Relaxed structures: P63/mmc Ti3Al(10-10) on C2/m Al2O3(100)

3 cells of Ti3Al(10-10) on 5 of Al2O3(100), with [1-210] along [001]; the film is strained by +4.6% and −2.3% in the plane and +0.1% along its normal. The learned potential PET-MAD placed the film on the substrate, for up to three pairs of terminations. DFT then relaxed up to 6 Å on each side of the interface, with the rest of the substrate held and the rest of the film rigid, and the same atoms of each slab alone.

The strained slab of P63/mmc Ti3Al(10-10) alone (18 Al and 54 Ti atoms), relaxed in r2SCAN+rVV10:
72
Lattice="0 5.6097 0 -14.5143 0 0 0 0 26.88" pbc="T T F"
Ti -11.599 0.081 6.926
Ti -6.761 0.08 6.927
Ti -1.922 0.081 6.926
Ti -11.599 2.685 6.926
Ti -6.761 2.686 6.926
Ti -1.922 2.685 6.926
Al -14.018 4.188 7.555
Al -9.179 4.188 7.555
Al -4.341 4.188 7.555
Ti -14.018 1.383 7.78
Ti -9.18 1.383 7.781
Ti -4.342 1.383 7.78
Ti -11.599 4.187 9.174
Ti -6.76 4.187 9.175
Ti -1.923 4.187 9.174
Al -11.598 1.382 9.323
Al -6.76 1.382 9.323
Al -1.922 1.382 9.323
Ti -14.018 0 10.112
Ti -9.18 0 10.112
Ti -4.341 0 10.112
Ti -14.017 2.765 10.113
Ti -9.179 2.765 10.113
Ti -4.341 2.765 10.113
Ti -11.599 0 11.783
Ti -6.761 0 11.783
Ti -1.923 0 11.783
Ti -11.597 2.763 11.784
Ti -6.759 2.763 11.784
Ti -1.921 2.763 11.784
Al -14.017 1.381 12.612
Al -9.179 1.381 12.612
Al -4.341 1.381 12.612
Ti -14.016 4.187 12.675
Ti -9.178 4.187 12.675
Ti -4.34 4.187 12.675
Ti -11.598 1.381 14.206
Ti -6.761 1.381 14.206
Ti -1.922 1.381 14.206
Al -11.598 4.186 14.268
Al -6.76 4.186 14.268
Al -1.921 4.186 14.268
Ti -14.018 2.806 15.096
Ti -9.18 2.806 15.096
Ti -4.342 2.806 15.096
Ti -14.016 5.569 15.096
Ti -9.178 5.569 15.096
Ti -4.34 5.569 15.096
Ti -11.6 2.8 16.757
Ti -6.762 2.8 16.757
Ti -1.924 2.8 16.757
Ti -11.597 5.573 16.758
Ti -6.759 5.573 16.758
Ti -1.921 5.573 16.758
Al -14.019 4.188 17.545
Al -9.181 4.188 17.545
Al -4.343 4.188 17.545
Ti -14.017 1.383 17.684
Ti -9.179 1.383 17.684
Ti -4.341 1.383 17.684
Ti -11.597 4.187 19.114
Ti -6.759 4.187 19.114
Ti -1.921 4.187 19.114
Al -11.599 1.383 19.291
Al -6.761 1.383 19.291
Al -1.923 1.383 19.291
Ti -14.018 2.891 19.948
Ti -9.18 2.891 19.948
Ti -4.342 2.891 19.948
Ti -14.018 5.486 19.947
Ti -9.18 5.486 19.947
Ti -4.342 5.486 19.947

The interface (98 Al, 120 O and 54 Ti atoms), relaxed in r2SCAN+rVV10:
272
Lattice="0 5.6097 0 -14.5143 0 0 0 0 50.4" pbc="T T F"
O -13.062 1.139 6.978
O -10.16 1.139 6.978
O -7.257 1.139 6.978
O -4.354 1.139 6.978
O -1.451 1.139 6.978
O -13.063 4.311 7.003
O -10.161 4.311 7.003
O -7.258 4.311 7.003
O -4.355 4.311 7.003
O -1.452 4.311 7.003
Al -11.611 5.534 7.236
Al -8.708 5.534 7.236
Al -5.805 5.534 7.236
Al -2.903 5.534 7.236
Al 0 5.534 7.236
Al -13.062 2.719 7.816
Al -10.159 2.719 7.816
Al -7.256 2.719 7.816
Al -4.354 2.719 7.816
Al -1.451 2.719 7.816
O -11.611 2.703 8.831
O -8.708 2.703 8.831
O -5.805 2.703 8.831
O -2.902 2.703 8.831
O 0.001 2.703 8.831
O -11.611 5.559 9.055
O -8.708 5.559 9.055
O -5.805 5.559 9.055
O -2.902 5.559 9.055
O 0.001 5.559 9.055
Al -13.062 5.522 10.022
Al -10.159 5.522 10.022
Al -7.257 5.522 10.022
Al -4.354 5.522 10.022
Al -1.451 5.522 10.022
Al -11.611 2.798 10.713
Al -8.708 2.798 10.713
Al -5.805 2.798 10.713
Al -2.902 2.798 10.713
Al 0.001 2.798 10.713
O -13.062 3.965 10.806
O -10.159 3.965 10.806
O -7.256 3.965 10.806
O -4.354 3.965 10.806
O -1.451 3.965 10.806
O -13.062 1.454 10.911
O -10.159 1.454 10.911
O -7.256 1.454 10.911
O -4.353 1.454 10.911
O -1.451 1.454 10.911
O -11.611 2.636 12.659
O -8.709 2.636 12.659
O -5.806 2.636 12.659
O -2.903 2.636 12.659
O 0 2.636 12.659
O -11.611 0.106 12.787
O -8.709 0.106 12.787
O -5.806 0.106 12.787
O -2.903 0.106 12.787
O 0 0.106 12.787
Al -13.063 1.284 12.829
Al -10.16 1.284 12.829
Al -7.257 1.284 12.829
Al -4.354 1.284 12.829
Al -1.451 1.284 12.829
Al -11.611 4.162 13.597
Al -8.709 4.162 13.597
Al -5.806 4.162 13.597
Al -2.903 4.162 13.597
Al 0 4.162 13.597
O -13.063 4.113 14.579
O -10.16 4.113 14.579
O -7.257 4.113 14.579
O -4.354 4.113 14.579
O -1.451 4.113 14.579
O -13.063 1.406 14.688
O -10.16 1.406 14.688
O -7.257 1.406 14.688
O -4.354 1.406 14.688
O -1.451 1.406 14.688
Al -11.611 1.357 15.669
Al -8.709 1.357 15.669
Al -5.806 1.357 15.669
Al -2.903 1.357 15.669
Al 0 1.357 15.669
Al -13.063 4.235 16.438
Al -10.16 4.235 16.438
Al -7.257 4.235 16.438
Al -4.354 4.235 16.438
Al -1.451 4.235 16.438
O -11.611 5.413 16.479
O -8.709 5.413 16.479
O -5.806 5.413 16.479
O -2.903 5.413 16.479
O 0 5.413 16.479
O -11.611 2.883 16.607
O -8.709 2.883 16.607
O -5.806 2.883 16.607
O -2.903 2.883 16.607
O 0 2.883 16.607
O -13.063 4.061 18.361
O -10.16 4.061 18.361
O -7.257 4.061 18.361
O -4.354 4.061 18.361
O -1.451 4.061 18.361
O -13.063 1.531 18.489
O -10.16 1.531 18.489
O -7.257 1.531 18.489
O -4.354 1.531 18.489
O -1.451 1.531 18.489
Al -11.611 2.709 18.531
Al -8.709 2.709 18.531
Al -5.806 2.709 18.531
Al -2.903 2.709 18.531
Al 0 2.709 18.531
Al -13.063 5.587 19.299
Al -10.16 5.587 19.299
Al -7.257 5.587 19.299
Al -4.354 5.587 19.299
Al -1.451 5.587 19.299
O -11.611 5.538 20.281
O -8.709 5.538 20.281
O -5.806 5.538 20.281
O -2.903 5.538 20.281
O 0 5.538 20.281
O -11.611 2.831 20.39
O -8.709 2.831 20.39
O -5.806 2.831 20.39
O -2.903 2.831 20.39
O 0 2.831 20.39
Al -13.063 2.782 21.371
Al -10.16 2.782 21.371
Al -7.257 2.782 21.371
Al -4.354 2.782 21.371
Al -1.451 2.782 21.371
Al -11.611 0.05 22.139
Al -8.709 0.05 22.139
Al -5.806 0.05 22.139
Al -2.903 0.05 22.139
Al 0 0.05 22.139
O -13.063 1.228 22.181
O -10.16 1.228 22.181
O -7.257 1.228 22.181
O -4.354 1.228 22.181
O -1.451 1.228 22.181
O -13.063 4.308 22.309
O -10.16 4.308 22.309
O -7.257 4.308 22.309
O -4.354 4.308 22.309
O -1.451 4.308 22.309
O -14.509 5.488 24.067
O -11.616 5.488 24.067
O -8.704 5.49 24.064
O -5.805 5.49 24.059
O -2.907 5.49 24.064
O -14.506 2.954 24.212
O -11.619 2.954 24.212
O -8.704 2.956 24.191
O -5.805 2.957 24.191
O -2.906 2.956 24.191
Al -13.062 4.138 24.236
Al -10.157 4.131 24.238
Al -7.256 4.136 24.232
Al -4.354 4.136 24.232
Al -1.453 4.131 24.238
Al -14.502 1.398 25.026
Al -11.623 1.398 25.026
Al -8.696 1.406 25.01
Al -5.805 1.403 25.003
Al -2.915 1.406 25.01
O -13.062 1.318 26.038
O -10.156 1.357 25.973
O -7.242 1.361 25.999
O -4.369 1.361 25.999
O -1.454 1.357 25.973
O -13.062 4.265 26.104
O -10.153 4.268 26.092
O -7.251 4.27 26.088
O -4.36 4.27 26.088
O -1.458 4.268 26.091
Al -11.603 4.192 27.062
Al -5.805 4.194 27.056
Al -0.007 4.192 27.062
Al -8.699 4.272 27.086
Al -2.912 4.272 27.086
Al -10.092 1.481 27.818
Al -1.518 1.481 27.819
Al -13.062 1.436 27.948
Al -7.293 1.452 27.881
Al -4.318 1.452 27.882
O -11.601 2.624 27.854
O -5.805 2.646 27.922
O -0.01 2.625 27.855
O -8.686 2.701 27.86
O -2.924 2.701 27.86
O -8.711 0.191 27.985
O -2.9 0.19 27.985
O -11.56 0.071 28.082
O -5.805 0.065 28.078
O -0.05 0.071 28.082
Ti -5.805 5.446 30.121
Ti -11.026 5.458 30.065
Ti -0.583 5.457 30.066
Al -5.804 2.518 30.309
Al -10.76 2.505 30.434
Al -0.847 2.505 30.433
Ti -8.243 1.132 31.022
Ti -3.365 1.132 31.021
Ti -8.237 3.955 31.184
Ti -3.368 3.954 31.184
Ti -13.061 1.141 31.307
Ti -13.06 3.972 31.332
Ti -5.801 3.913 32.72
Ti -10.631 1.089 32.796
Ti -5.801 1.096 32.765
Ti -0.973 1.089 32.796
Ti -10.631 3.93 32.753
Ti -0.971 3.93 32.753
Al -8.218 2.49 33.551
Al -3.386 2.49 33.55
Al -13.059 2.506 33.668
Ti -13.058 5.287 33.737
Ti -8.208 5.277 33.669
Ti -3.394 5.277 33.669
Ti -10.64 2.499 35.189
Ti -5.802 2.499 35.189
Ti -0.964 2.499 35.189
Al -10.639 5.303 35.252
Al -5.801 5.303 35.252
Al -0.963 5.303 35.252
Ti -13.058 1.077 36.08
Ti -8.22 1.077 36.08
Ti -3.381 1.077 36.08
Ti -13.06 3.924 36.08
Ti -8.221 3.924 36.08
Ti -3.383 3.924 36.08
Ti -10.639 1.076 37.742
Ti -5.8 1.076 37.742
Ti -0.962 1.076 37.742
Ti -10.64 3.923 37.742
Ti -5.802 3.923 37.742
Ti -0.964 3.923 37.742
Ti -13.058 2.5 38.633
Ti -8.22 2.5 38.633
Ti -3.382 2.5 38.633
Al -13.059 5.304 38.571
Al -8.221 5.304 38.571
Al -3.383 5.304 38.571
Al -10.643 2.5 40.214
Al -5.805 2.5 40.214
Al -0.967 2.5 40.214
Ti -10.639 5.307 40.164
Ti -5.801 5.307 40.164
Ti -0.963 5.307 40.164
Ti -13.063 1.088 41.06
Ti -8.225 1.088 41.06
Ti -3.387 1.088 41.06
Ti -13.056 3.913 41.058
Ti -8.218 3.913 41.058
Ti -3.38 3.913 41.058
Ti -10.641 1.123 42.668
Ti -5.803 1.123 42.668
Ti -0.965 1.123 42.668
Ti -10.629 3.879 42.668
Ti -5.791 3.879 42.668
Ti -0.953 3.879 42.668
Al -13.057 2.504 43.476
Al -8.219 2.504 43.476
Al -3.381 2.504 43.476
Ti -13.056 5.309 43.535
Ti -8.218 5.309 43.535
Ti -3.38 5.309 43.535

The strained slab of P63/mmc Ti3Al(10-10) alone (18 Al and 54 Ti atoms), relaxed in r2SCAN+rVV10:
72
Lattice="0 5.6097 0 -14.5143 0 0 0 0 26.88" pbc="T T F"
Ti -10.641 5.36 6.795
Ti -5.803 5.36 6.795
Ti -0.965 5.36 6.795
Al -10.64 2.555 6.879
Al -5.802 2.555 6.879
Al -0.964 2.555 6.879
Ti -13.059 1.145 7.678
Ti -8.221 1.145 7.678
Ti -3.383 1.146 7.677
Ti -13.058 3.964 7.676
Ti -8.22 3.964 7.677
Ti -3.382 3.964 7.677
Ti -10.639 1.145 9.321
Ti -5.801 1.145 9.321
Ti -0.963 1.145 9.321
Ti -10.638 3.966 9.321
Ti -5.8 3.966 9.321
Ti -0.962 3.966 9.321
Al -13.057 2.556 10.107
Al -8.219 2.556 10.107
Al -3.381 2.556 10.107
Ti -13.057 5.361 10.208
Ti -8.219 5.361 10.208
Ti -3.381 5.361 10.208
Ti -10.639 2.555 11.718
Ti -5.801 2.555 11.718
Ti -0.963 2.555 11.718
Al -10.638 5.359 11.78
Al -5.8 5.359 11.78
Al -0.962 5.359 11.78
Ti -13.056 1.133 12.609
Ti -8.218 1.133 12.609
Ti -3.38 1.133 12.609
Ti -13.058 3.98 12.609
Ti -8.22 3.98 12.609
Ti -3.382 3.98 12.609
Ti -10.637 1.132 14.271
Ti -5.799 1.132 14.271
Ti -0.961 1.132 14.271
Ti -10.639 3.979 14.27
Ti -5.801 3.979 14.27
Ti -0.963 3.979 14.27
Al -13.057 5.36 15.099
Al -8.219 5.36 15.099
Al -3.381 5.36 15.099
Ti -13.056 2.556 15.161
Ti -8.218 2.556 15.161
Ti -3.38 2.556 15.161
Al -10.642 2.556 16.743
Al -5.804 2.556 16.743
Al -0.966 2.556 16.743
Ti -10.637 5.363 16.693
Ti -5.799 5.363 16.693
Ti -0.961 5.363 16.693
Ti -13.061 1.144 17.589
Ti -8.223 1.144 17.589
Ti -3.385 1.144 17.589
Ti -13.054 3.968 17.587
Ti -8.216 3.968 17.587
Ti -3.378 3.968 17.587
Ti -10.64 1.179 19.197
Ti -5.802 1.179 19.197
Ti -0.963 1.179 19.197
Ti -10.627 3.935 19.197
Ti -5.789 3.935 19.197
Ti -0.951 3.935 19.197
Al -13.056 2.559 20.004
Al -8.218 2.559 20.004
Al -3.38 2.559 20.004
Ti -13.055 5.365 20.064
Ti -8.217 5.365 20.064
Ti -3.378 5.365 20.064
